Relaxed structures: Fd-3m ZrMo2(110) on P6/mmm MgB2(0001)

2 cells of ZrMo2(110) on 10 of MgB2(0001), with [1-10] along [1-100]; the film is strained by +1.1% and −1.0% in the plane and −0.1% along its normal. The learned potential PET-MAD placed the film on the substrate, for up to three pairs of terminations. DFT then relaxed up to 6 Å on each side of the interface, with the rest of the substrate held and the rest of the film rigid, and the same atoms of each slab alone.

The interface (80 B, 40 Mg, 40 Mo and 20 Zr atoms), relaxed in r2SCAN+rVV10:
180
Lattice="0 5.3131 0 -15.3376 0 0 0 0 40.32" pbc="T T F"
Mg -12.27 0.002 7.289
Mg -9.202 0.002 7.289
Mg -6.135 0.002 7.289
Mg -3.067 0.002 7.289
Mg 0 0.002 7.289
Mg -13.803 2.658 7.289
Mg -10.736 2.658 7.289
Mg -7.668 2.658 7.289
Mg -4.601 2.658 7.289
Mg -1.534 2.658 7.289
B -13.803 0.886 8.942
B -10.735 0.886 8.942
B -7.668 0.886 8.942
B -4.6 0.886 8.942
B -1.533 0.886 8.942
B -12.27 1.772 8.941
B -9.203 1.772 8.941
B -6.135 1.772 8.941
B -3.068 1.772 8.941
B 0 1.772 8.941
B -12.269 3.542 8.942
B -9.201 3.542 8.942
B -6.134 3.542 8.942
B -3.066 3.542 8.942
B 0.001 3.542 8.942
B -13.804 4.429 8.941
B -10.737 4.429 8.941
B -7.669 4.429 8.941
B -4.601 4.429 8.941
B -1.534 4.429 8.941
Mg -12.27 0.003 10.679
Mg -9.203 0.003 10.679
Mg -6.135 0.003 10.679
Mg -3.068 0.003 10.679
Mg 0 0.003 10.679
Mg -13.804 2.659 10.679
Mg -10.736 2.659 10.679
Mg -7.669 2.659 10.679
Mg -4.601 2.659 10.679
Mg -1.534 2.659 10.679
B -13.804 0.885 12.366
B -10.736 0.885 12.366
B -7.669 0.885 12.366
B -4.601 0.885 12.366
B -1.534 0.885 12.366
B -12.27 1.771 12.366
B -9.203 1.771 12.366
B -6.135 1.771 12.366
B -3.067 1.771 12.366
B 0 1.771 12.366
B -12.27 3.542 12.366
B -9.203 3.542 12.366
B -6.135 3.542 12.366
B -3.067 3.542 12.366
B 0 3.542 12.366
B -13.804 4.428 12.366
B -10.736 4.428 12.366
B -7.669 4.428 12.366
B -4.601 4.428 12.366
B -1.534 4.428 12.366
Mg -12.27 0 14.112
Mg -9.203 0 14.112
Mg -6.135 0 14.112
Mg -3.067 0 14.112
Mg 0 0 14.112
Mg -13.804 2.657 14.112
Mg -10.736 2.657 14.112
Mg -7.669 2.657 14.112
Mg -4.601 2.657 14.112
Mg -1.534 2.657 14.112
B -10.744 0.868 15.826
B -7.658 0.873 15.845
B -9.203 1.788 15.828
B -9.201 3.522 15.825
B -10.745 4.441 15.826
B -7.66 4.438 15.844
B -13.805 0.871 15.886
B -4.603 0.875 15.924
B -1.538 0.871 15.907
B -15.335 1.786 15.899
B -12.277 1.778 15.867
B -6.129 1.783 15.876
B -3.074 1.786 15.903
B -12.277 3.532 15.861
B -6.13 3.53 15.877
B -3.075 3.529 15.9
B 0.001 3.529 15.896
B -13.802 4.44 15.884
B -4.603 4.439 15.92
B -1.536 4.444 15.902
Mg -9.216 0.003 17.495
Mg -10.775 2.632 17.535
Mg -15.287 0.007 17.624
Mg -12.278 0.004 17.613
Mg -13.748 2.66 17.631
Mg -7.654 2.657 17.553
Mg -1.531 2.664 17.577
Mg -6.135 0.006 17.655
Mg -3.094 0.003 17.664
Mg -4.635 2.663 17.696
B -10.754 4.401 19.129
B -9.302 1.697 19.228
B -9.311 3.581 19.174
B -10.737 0.806 19.278
B -7.734 0.88 19.255
B -7.746 4.458 19.258
B -15.102 1.753 19.434
B -3.112 1.782 19.422
B -3.108 3.542 19.396
B -15.121 3.606 19.411
B -1.536 4.487 19.409
B -1.588 0.828 19.468
B -6.214 1.741 19.487
B -12.164 1.751 19.518
B -12.162 3.529 19.486
B -6.206 3.601 19.462
B -13.67 4.457 19.539
B -13.672 0.871 19.555
B -4.641 0.905 19.749
B -4.64 4.429 19.712
Mo -1.314 2.674 20.543
Mo -7.999 2.699 20.598
Zr -13.522 2.707 21.346
Mo -10.509 4.216 21.304
Zr -0.052 0.032 21.352
Mo -10.538 1.472 21.418
Zr -7.35 0.08 21.544
Mo -2.998 1.31 21.75
Zr -5.437 2.727 21.651
Mo -3.003 4.169 21.663
Mo -12.433 0.122 22.716
Mo -0.928 2.736 23.02
Mo -8.592 2.781 22.955
Mo -4.715 0.087 23.064
Zr -11.505 2.777 24.109
Mo -14.304 4.089 24.145
Zr -9.58 0.122 24.15
Mo -14.296 1.406 24.151
Zr -1.844 0.085 24.281
Mo -6.668 1.437 24.269
Zr -3.743 2.753 24.335
Mo -6.667 4.079 24.261
Mo -12.414 0.112 25.501
Mo -4.773 0.102 25.644
Mo -8.625 2.767 25.582
Mo -0.874 2.754 25.601
Zr -15.303 0.106 26.911
Zr -7.634 0.106 26.911
Mo -10.511 1.434 26.91
Mo -2.842 1.434 26.91
Zr -13.386 2.762 26.91
Zr -5.717 2.762 26.91
Mo -10.51 4.09 26.909
Mo -2.841 4.09 26.909
Mo -12.438 0.105 28.233
Mo -4.769 0.105 28.233
Mo -8.575 2.762 28.227
Mo -0.906 2.762 28.227
Zr -9.583 0.105 29.553
Zr -1.914 0.105 29.553
Mo -14.328 1.416 29.579
Mo -6.659 1.416 29.579
Zr -11.488 2.763 29.597
Zr -3.819 2.763 29.597
Mo -14.332 4.104 29.581
Mo -6.663 4.104 29.581
Mo -8.644 2.763 30.828
Mo -0.975 2.763 30.828
Mo -12.457 0.107 31.041
Mo -4.788 0.107 31.041
Zr -7.819 0.107 32.15
Zr -0.15 0.107 32.15
Mo -10.663 1.398 32.191
Mo -2.994 1.398 32.191
Zr -13.512 2.765 32.171
Zr -5.843 2.765 32.171
Mo -10.66 4.134 32.194
Mo -2.991 4.134 32.194
Mo -8.802 2.768 33.217
Mo -1.133 2.768 33.217

The strained slab of Fd-3m ZrMo2(110) alone (40 Mo and 20 Zr atoms), relaxed in r2SCAN+rVV10:
60
Lattice="0 5.3131 0 -15.3376 0 0 0 0 25.92" pbc="T T F"
Mo -8.648 2.772 6.569
Mo -0.979 2.772 6.569
Mo -10.533 1.425 7.64
Mo -2.864 1.425 7.64
Mo -10.533 4.12 7.639
Mo -2.864 4.12 7.639
Zr -7.721 0.116 7.709
Zr -0.052 0.116 7.709
Zr -13.394 2.772 7.686
Zr -5.726 2.772 7.687
Mo -12.34 0.116 8.872
Mo -4.672 0.116 8.873
Mo -8.552 2.772 9.013
Mo -0.883 2.772 9.012
Zr -9.551 0.116 10.286
Zr -1.882 0.116 10.286
Mo -14.296 1.436 10.288
Mo -6.627 1.436 10.288
Zr -11.441 2.772 10.266
Zr -3.773 2.772 10.266
Mo -14.296 4.108 10.287
Mo -6.627 4.108 10.287
Mo -12.407 0.116 11.627
Mo -4.738 0.116 11.627
Mo -8.577 2.772 11.648
Mo -0.908 2.772 11.648
Zr -15.277 0.115 12.959
Zr -7.608 0.115 12.959
Mo -10.485 1.444 12.958
Mo -2.816 1.444 12.958
Zr -13.36 2.772 12.958
Zr -5.691 2.772 12.958
Mo -10.485 4.1 12.957
Mo -2.816 4.1 12.957
Mo -12.413 0.114 14.281
Mo -4.744 0.114 14.281
Mo -8.549 2.772 14.275
Mo -0.88 2.772 14.275
Zr -9.557 0.115 15.601
Zr -1.888 0.115 15.601
Mo -14.302 1.426 15.627
Mo -6.633 1.426 15.627
Zr -11.463 2.773 15.645
Zr -3.794 2.773 15.645
Mo -14.306 4.114 15.629
Mo -6.637 4.114 15.629
Mo -8.618 2.773 16.876
Mo -0.949 2.773 16.876
Mo -12.431 0.117 17.089
Mo -4.762 0.117 17.089
Zr -7.793 0.117 18.198
Zr -0.125 0.117 18.198
Mo -10.637 1.408 18.239
Mo -2.968 1.408 18.239
Zr -13.486 2.775 18.219
Zr -5.818 2.775 18.219
Mo -10.634 4.144 18.242
Mo -2.966 4.144 18.242
Mo -8.776 2.777 19.265
Mo -1.107 2.777 19.265

The interface (80 B, 40 Mg, 40 Mo and 20 Zr atoms), relaxed in r2SCAN+rVV10:
180
Lattice="0 5.3131 0 -15.3376 0 0 0 0 38.4" pbc="T T F"
Mg -12.27 0.002 6.677
Mg -9.202 0.002 6.677
Mg -6.135 0.002 6.677
Mg -3.067 0.002 6.677
Mg 0 0.002 6.677
Mg -13.803 2.658 6.677
Mg -10.736 2.658 6.677
Mg -7.668 2.658 6.677
Mg -4.601 2.658 6.677
Mg -1.534 2.658 6.677
B -13.803 0.886 8.33
B -10.735 0.886 8.33
B -7.668 0.886 8.33
B -4.6 0.886 8.33
B -1.533 0.886 8.33
B -12.27 1.772 8.329
B -9.203 1.772 8.329
B -6.135 1.772 8.329
B -3.068 1.772 8.329
B 0 1.772 8.329
B -12.269 3.542 8.33
B -9.201 3.542 8.33
B -6.134 3.542 8.33
B -3.066 3.542 8.33
B 0.001 3.542 8.33
B -13.804 4.429 8.329
B -10.737 4.429 8.329
B -7.669 4.429 8.329
B -4.601 4.429 8.329
B -1.534 4.429 8.329
Mg -12.27 0.003 10.067
Mg -9.203 0.003 10.067
Mg -6.135 0.003 10.067
Mg -3.068 0.003 10.067
Mg 0 0.003 10.067
Mg -13.804 2.659 10.067
Mg -10.736 2.659 10.067
Mg -7.669 2.659 10.067
Mg -4.601 2.659 10.067
Mg -1.534 2.659 10.067
B -13.804 0.885 11.754
B -10.736 0.885 11.754
B -7.669 0.885 11.754
B -4.601 0.885 11.754
B -1.534 0.885 11.754
B -12.27 1.771 11.754
B -9.203 1.771 11.754
B -6.135 1.771 11.754
B -3.067 1.771 11.754
B 0 1.771 11.754
B -12.27 3.542 11.754
B -9.203 3.542 11.754
B -6.135 3.542 11.754
B -3.067 3.542 11.754
B 0 3.542 11.754
B -13.804 4.428 11.754
B -10.736 4.428 11.754
B -7.669 4.428 11.754
B -4.601 4.428 11.754
B -1.534 4.428 11.754
Mg -12.27 0 13.5
Mg -9.203 0 13.5
Mg -6.135 0 13.5
Mg -3.067 0 13.5
Mg 0 0 13.5
Mg -13.804 2.657 13.5
Mg -10.736 2.657 13.5
Mg -7.669 2.657 13.5
Mg -4.601 2.657 13.5
Mg -1.534 2.657 13.5
B -9.203 1.779 15.223
B -9.204 3.533 15.223
B -13.81 0.871 15.265
B -10.74 0.876 15.255
B -7.663 0.874 15.266
B -4.596 0.871 15.28
B -1.535 0.87 15.258
B -12.274 1.781 15.269
B -6.125 1.779 15.283
B -3.063 1.786 15.262
B -0.002 1.786 15.262
B -12.274 3.531 15.269
B -6.125 3.534 15.283
B -3.062 3.526 15.262
B -0.002 3.527 15.262
B -13.81 4.441 15.265
B -10.741 4.437 15.255
B -7.663 4.439 15.266
B -4.596 4.441 15.28
B -1.535 4.442 15.258
Mg -13.831 2.656 17.003
Mg -10.752 2.656 16.963
Mg -7.654 2.656 16.954
Mg -4.575 2.656 17.011
Mg -1.524 2.656 17.005
Mg -12.305 5.312 16.99
Mg -9.217 5.312 16.95
Mg -6.115 5.312 17.015
Mg -3.03 5.312 17.011
Mg -0.017 5.312 17.005
B -9.191 1.748 18.498
B -9.191 3.564 18.498
B -13.89 0.918 18.786
B -4.484 0.91 18.818
B -1.539 0.859 18.794
B -12.308 1.816 18.797
B -6.066 1.816 18.826
B -3.042 1.771 18.762
B -0.012 1.758 18.823
B -12.308 3.495 18.797
B -6.066 3.494 18.826
B -3.042 3.54 18.762
B -0.012 3.553 18.823
B -13.891 4.393 18.786
B -4.484 4.401 18.818
B -1.539 4.452 18.794
B -10.686 0.966 18.942
B -10.686 4.345 18.942
B -7.72 1.053 19.107
B -7.72 4.258 19.107
Mo -12.399 5.312 20.051
Mo -5.989 5.312 20.077
Mo -1.534 2.655 20.202
Mo -9.15 2.655 20.417
Zr -13.852 2.655 20.837
Zr -0.302 5.312 20.851
Mo -3.563 1.281 21.177
Zr -6.463 2.655 21.224
Mo -3.563 4.03 21.177
Zr -8.405 5.312 21.488
Mo -11.076 1.364 21.607
Mo -11.077 3.947 21.607
Mo -5.427 5.312 22.587
Mo -1.532 2.655 22.658
Mo -13.068 5.312 22.697
Mo -9.181 2.655 22.908
Mo -14.966 1.327 23.93
Zr -4.41 2.655 23.934
Mo -14.966 3.983 23.931
Zr -2.492 5.311 23.893
Mo -7.251 1.316 24.061
Zr -12.152 2.655 24.089
Mo -7.251 3.995 24.061
Zr -10.219 5.312 24.144
Mo -9.224 2.654 25.365
Mo -1.555 2.654 25.365
Mo -13.06 5.312 25.367
Mo -5.391 5.312 25.367
Mo -11.142 1.327 26.706
Mo -3.474 1.327 26.706
Zr -14.017 2.655 26.706
Zr -6.349 2.655 26.706
Mo -11.142 3.982 26.704
Mo -3.473 3.982 26.704
Zr -8.266 5.311 26.706
Zr -0.597 5.311 26.706
Mo -9.215 2.656 28.029
Mo -1.546 2.656 28.029
Mo -13.067 5.31 28.032
Mo -5.399 5.31 28.032
Zr -10.187 0 29.347
Zr -2.518 0 29.347
Zr -12.088 2.655 29.348
Zr -4.42 2.655 29.348
Mo -14.972 1.325 29.398
Mo -7.303 1.325 29.398
Mo -14.974 3.983 29.399
Mo -7.306 3.983 29.399
Mo -13.039 0.001 30.791
Mo -5.37 0.001 30.791
Mo -9.23 2.658 30.776
Mo -1.561 2.658 30.776
Zr -8.331 0.005 31.887
Zr -0.662 0.005 31.887
Mo -11.148 1.33 31.851
Mo -3.479 1.33 31.851
Zr -13.954 2.659 31.892
Zr -6.286 2.659 31.892
Mo -11.136 3.984 31.851
Mo -3.467 3.984 31.851

The strained slab of Fd-3m ZrMo2(110) alone (40 Mo and 20 Zr atoms), relaxed in r2SCAN+rVV10:
60
Lattice="0 5.3131 0 -15.3376 0 0 0 0 25.6" pbc="T T F"
Mo -9.204 2.654 6.984
Mo -1.536 2.653 6.984
Mo -13.119 5.311 6.984
Mo -5.45 5.31 6.984
Mo -11.162 1.328 8.021
Mo -3.494 1.327 8.021
Mo -11.164 3.984 8.023
Mo -3.495 3.983 8.023
Zr -14.039 2.653 8.126
Zr -6.37 2.654 8.126
Zr -8.288 5.31 8.126
Zr -0.619 5.311 8.126
Mo -9.228 2.654 9.403
Mo -1.56 2.655 9.403
Mo -13.099 5.311 9.404
Mo -5.43 5.311 9.404
Zr -12.109 2.654 10.729
Zr -4.441 2.654 10.729
Zr -10.218 5.31 10.729
Zr -2.549 5.311 10.729
Mo -14.999 1.326 10.776
Mo -7.329 1.326 10.775
Mo -14.997 3.983 10.776
Mo -7.329 3.983 10.776
Mo -9.245 2.654 12.081
Mo -1.576 2.654 12.081
Mo -13.081 5.312 12.082
Mo -5.413 5.312 12.082
Mo -11.164 1.327 13.421
Mo -3.495 1.327 13.421
Zr -14.039 2.655 13.421
Zr -6.37 2.655 13.421
Mo -11.163 3.982 13.42
Mo -3.494 3.982 13.42
Zr -8.287 5.311 13.422
Zr -0.618 5.311 13.422
Mo -9.236 2.656 14.744
Mo -1.567 2.656 14.744
Mo -13.089 5.31 14.748
Mo -5.42 5.31 14.748
Mo -14.993 1.325 16.113
Mo -7.324 1.325 16.113
Zr -12.11 2.655 16.064
Zr -4.441 2.655 16.064
Mo -14.996 3.983 16.114
Mo -7.327 3.983 16.114
Zr -10.208 5.312 16.062
Zr -2.54 5.312 16.062
Mo -13.06 0.001 17.506
Mo -5.391 0.001 17.506
Mo -9.251 2.657 17.491
Mo -1.582 2.657 17.491
Zr -8.352 0.005 18.603
Zr -0.684 0.005 18.603
Mo -11.169 1.33 18.567
Mo -3.501 1.33 18.567
Zr -13.976 2.659 18.608
Zr -6.307 2.659 18.608
Mo -11.157 3.983 18.567
Mo -3.488 3.983 18.567

The interface (80 B, 40 Mg, 40 Mo and 20 Zr atoms), relaxed in r2SCAN+rVV10:
180
Lattice="0 5.3131 0 -15.3376 0 0 0 0 40.32" pbc="T T F"
Mg -12.27 0.002 7.404
Mg -9.202 0.002 7.404
Mg -6.135 0.002 7.404
Mg -3.067 0.002 7.404
Mg 0 0.002 7.404
Mg -13.803 2.658 7.404
Mg -10.736 2.658 7.404
Mg -7.668 2.658 7.404
Mg -4.601 2.658 7.404
Mg -1.534 2.658 7.404
B -13.803 0.886 9.056
B -10.735 0.886 9.056
B -7.668 0.886 9.056
B -4.6 0.886 9.056
B -1.533 0.886 9.056
B -12.27 1.772 9.055
B -9.203 1.772 9.055
B -6.135 1.772 9.055
B -3.068 1.772 9.055
B 0 1.772 9.055
B -12.269 3.542 9.056
B -9.201 3.542 9.056
B -6.134 3.542 9.056
B -3.066 3.542 9.056
B 0.001 3.542 9.056
B -13.804 4.429 9.055
B -10.737 4.429 9.055
B -7.669 4.429 9.055
B -4.601 4.429 9.055
B -1.534 4.429 9.055
Mg -12.27 0.003 10.793
Mg -9.203 0.003 10.793
Mg -6.135 0.003 10.793
Mg -3.068 0.003 10.793
Mg 0 0.003 10.793
Mg -13.804 2.659 10.793
Mg -10.736 2.659 10.793
Mg -7.669 2.659 10.793
Mg -4.601 2.659 10.793
Mg -1.534 2.659 10.793
B -13.804 0.885 12.481
B -10.736 0.885 12.481
B -7.669 0.885 12.481
B -4.601 0.885 12.481
B -1.534 0.885 12.481
B -12.27 1.771 12.481
B -9.203 1.771 12.481
B -6.135 1.771 12.481
B -3.067 1.771 12.481
B 0 1.771 12.481
B -12.27 3.542 12.481
B -9.203 3.542 12.481
B -6.135 3.542 12.481
B -3.067 3.542 12.481
B 0 3.542 12.481
B -13.804 4.428 12.481
B -10.736 4.428 12.481
B -7.669 4.428 12.481
B -4.601 4.428 12.481
B -1.534 4.428 12.481
Mg -12.27 0 14.226
Mg -9.203 0 14.226
Mg -6.135 0 14.226
Mg -3.067 0 14.226
Mg 0 0 14.226
Mg -13.804 2.657 14.226
Mg -10.736 2.657 14.226
Mg -7.669 2.657 14.226
Mg -4.601 2.657 14.226
Mg -1.534 2.657 14.226
B -13.798 0.881 15.972
B -10.726 0.876 16.013
B -7.671 0.877 16.034
B -4.612 0.881 15.98
B -1.535 0.883 15.96
B -12.268 1.781 15.978
B -9.202 1.775 16.033
B -6.138 1.778 16.002
B -3.068 1.784 15.979
B -0.002 1.787 15.96
B -15.336 3.54 15.96
B -12.259 3.537 15.98
B -9.2 3.533 16.035
B -6.145 3.533 16.013
B -3.073 3.538 15.972
B -13.803 4.441 15.979
B -10.733 4.434 16.002
B -7.67 4.432 16.033
B -4.604 4.438 15.978
B -1.532 4.443 15.96
Mg -15.33 0.007 17.711
Mg -12.274 0.031 17.727
Mg -3.059 0.012 17.693
Mg -13.812 2.668 17.693
Mg -4.597 2.688 17.727
Mg -1.542 2.663 17.711
Mg -10.722 2.649 17.762
Mg -7.672 2.617 17.827
Mg -9.2 5.274 17.827
Mg -6.15 5.305 17.762
B -4.551 0.929 19.299
B -0.01 1.797 19.303
B -12.32 3.586 19.298
B -1.524 4.453 19.304
B -12.286 1.829 19.418
B -4.585 4.485 19.418
B -13.84 0.946 19.502
B -1.49 0.944 19.545
B -3.031 3.602 19.502
B -0.044 3.601 19.544
B -7.673 0.772 19.644
B -10.761 0.899 19.6
B -6.027 1.737 19.613
B -9.199 3.429 19.645
B -6.11 3.556 19.601
B -10.844 4.394 19.613
B -9.213 1.702 19.678
B -3.051 1.783 19.66
B -13.82 4.44 19.66
B -7.658 4.359 19.679
Mo -12.364 0.521 21.228
Mo -4.507 3.177 21.228
Mo -4.672 0.542 21.402
Zr -7.508 2.392 21.365
Mo -12.198 3.2 21.402
Zr -9.364 5.049 21.366
Zr -15.118 1.951 21.526
Zr -1.753 4.608 21.526
Mo -10.349 2.099 22.624
Mo -6.522 4.755 22.623
Mo -2.71 1.919 22.652
Mo -14.161 4.575 22.652
Mo -0.783 0.631 24.039
Mo -8.458 0.805 23.999
Zr -13.195 1.942 24.022
Zr -5.569 2.014 23.989
Mo -0.75 3.287 24.039
Mo -8.413 3.462 23.999
Zr -3.675 4.598 24.022
Zr -11.302 4.671 23.989
Mo -10.361 2.011 25.342
Mo -14.17 4.627 25.349
Mo -6.51 4.668 25.341
Mo -2.7 1.971 25.35
Mo -12.27 0.661 26.683
Mo -4.601 0.661 26.683
Zr -15.145 1.989 26.683
Zr -7.476 1.989 26.683
Mo -12.269 3.317 26.682
Mo -4.601 3.317 26.682
Zr -9.393 4.646 26.683
Zr -1.725 4.646 26.683
Mo -10.353 1.99 28.025
Mo -2.684 1.99 28.025
Mo -14.186 4.645 28.023
Mo -6.517 4.645 28.023
Mo -8.432 0.659 29.338
Mo -0.763 0.659 29.338
Mo -8.434 3.316 29.34
Mo -0.765 3.316 29.34
Zr -13.22 1.991 29.367
Zr -5.552 1.991 29.367
Zr -11.312 4.648 29.368
Zr -3.644 4.648 29.368
Mo -10.332 1.989 30.678
Mo -2.663 1.989 30.678
Mo -14.202 4.646 30.679
Mo -6.533 4.646 30.679
Zr -9.378 4.647 31.949
Zr -1.709 4.647 31.949
Mo -12.269 0.655 32.041
Mo -4.6 0.655 32.041
Zr -15.155 1.991 31.95
Zr -7.486 1.991 31.95
Mo -12.266 3.311 32.04
Mo -4.597 3.311 32.04
Mo -10.361 1.98 33.113
Mo -2.692 1.98 33.113
Mo -14.173 4.642 33.115
Mo -6.504 4.642 33.115

The strained slab of Fd-3m ZrMo2(110) alone (40 Mo and 20 Zr atoms), relaxed in r2SCAN+rVV10:
60
Lattice="0 5.3131 0 -15.3376 0 0 0 0 25.6" pbc="T T F"
Mo -12.345 0.647 6.999
Mo -4.643 0.684 7.008
Zr -15.096 2.036 6.976
Zr -7.43 2.032 6.972
Mo -12.195 3.325 6.993
Mo -4.572 3.345 7.006
Zr -9.451 4.681 6.974
Zr -1.787 4.7 6.972
Mo -10.389 2.028 8.17
Mo -2.718 2.04 8.171
Mo -14.175 4.691 8.173
Mo -6.502 4.69 8.174
Mo -8.451 0.719 9.496
Mo -0.787 0.723 9.499
Zr -13.227 2.036 9.526
Zr -5.559 2.039 9.529
Mo -8.437 3.375 9.497
Mo -0.767 3.378 9.496
Zr -11.331 4.691 9.528
Zr -3.661 4.696 9.53
Mo -10.358 2.041 10.89
Mo -2.689 2.043 10.891
Mo -14.199 4.699 10.889
Mo -6.529 4.699 10.89
Mo -12.279 0.714 12.197
Mo -4.61 0.714 12.197
Zr -15.154 2.042 12.197
Zr -7.485 2.042 12.197
Mo -12.278 3.369 12.196
Mo -4.61 3.369 12.196
Zr -9.402 4.698 12.198
Zr -1.734 4.698 12.198
Mo -10.362 2.043 13.539
Mo -2.693 2.043 13.539
Mo -14.195 4.698 13.537
Mo -6.526 4.698 13.537
Mo -8.441 0.712 14.852
Mo -0.772 0.712 14.852
Zr -13.229 2.043 14.882
Zr -5.561 2.043 14.882
Mo -8.443 3.368 14.855
Mo -0.774 3.368 14.855
Zr -11.322 4.7 14.882
Zr -3.653 4.7 14.882
Mo -10.341 2.041 16.192
Mo -2.672 2.041 16.192
Mo -14.211 4.698 16.193
Mo -6.542 4.698 16.193
Zr -15.164 2.043 17.465
Zr -7.495 2.043 17.465
Zr -9.387 4.7 17.463
Zr -1.718 4.7 17.463
Mo -12.278 0.707 17.555
Mo -4.609 0.707 17.555
Mo -12.275 3.363 17.554
Mo -4.606 3.363 17.554
Mo -10.37 2.033 18.628
Mo -2.701 2.033 18.628
Mo -14.182 4.694 18.629
Mo -6.513 4.694 18.629
